Relaxed point defects in TiNiPd2 (P4/mmm)

Each is one defect in a periodic cell, named by the atoms that it adds and removes. Nearby atoms may have rearranged, and its site needn't be the most stable one. Unless it was free, the lattice is the bulk crystal's, which may come from another functional.

One Ni vacancy (Ni15Pd32Ti16), relaxed in r2SCAN:
63
Lattice="0 -7.6416 7.4977 -7.6416 0 7.4977 -15.2833 -15.2833 14.9953" pbc="T T T"
Ti 0 0 0
Pd 0 -1.91 1.874
Pd -1.91 0 1.874
Ni -1.91 -1.91 3.749
Pd -1.91 -3.821 5.624
Pd -3.821 -1.91 5.624
Ti -7.64 -7.64 7.498
Ti -3.822 -7.64 7.498
Ni -5.731 -5.731 7.498
Ti -7.64 -3.822 7.498
Ti -3.822 -3.822 7.498
Pd -5.731 -7.641 9.375
Pd -7.641 -5.731 9.375
Ni -9.552 -9.552 11.246
Ni -5.731 -9.552 11.246
Ni -9.552 -5.731 11.246
Ti -11.465 -11.465 11.254
Ti -7.639 -7.639 11.254
Pd -11.464 -13.373 13.14
Pd -13.373 -11.464 13.14
Pd -9.553 -11.463 13.122
Pd -5.731 -11.463 13.118
Pd -11.463 -9.553 13.122
Pd -7.641 -9.552 13.122
Pd -9.552 -7.641 13.122
Pd -11.463 -5.731 13.118
Ti -11.462 -15.284 14.995
Ni -9.561 -13.373 14.995
Ti -15.284 -11.462 14.995
Ti -11.462 -11.462 14.995
Ni -13.373 -9.561 14.995
Ni -9.552 -9.552 14.995
Pd -11.463 -17.193 16.869
Pd -13.373 -15.281 16.851
Pd -9.553 -15.283 16.869
Pd -15.281 -13.373 16.851
Pd -11.464 -13.373 16.851
Pd -17.193 -11.463 16.869
Pd -13.373 -11.464 16.851
Pd -9.553 -11.463 16.869
Pd -15.283 -9.553 16.869
Pd -11.463 -9.553 16.869
Ni -13.373 -17.194 18.744
Ti -15.28 -15.28 18.736
Ti -11.465 -15.28 18.736
Ni -17.194 -13.373 18.744
Ni -13.373 -13.373 18.72
Ti -15.28 -11.465 18.736
Ti -11.465 -11.465 18.736
Ti -15.28 -19.107 18.752
Ti -19.107 -15.28 18.752
Pd -15.281 -21.014 20.638
Pd -15.283 -17.194 20.619
Pd -21.014 -15.281 20.638
Pd -17.194 -15.283 20.619
Pd -13.373 -15.282 20.615
Pd -15.282 -13.373 20.615
Ni -17.184 -21.014 22.493
Ni -21.014 -17.184 22.493
Ni -17.194 -17.194 22.493
Pd -19.105 -21.014 24.37
Pd -21.014 -19.105 24.37
Ni -21.014 -21.014 26.266
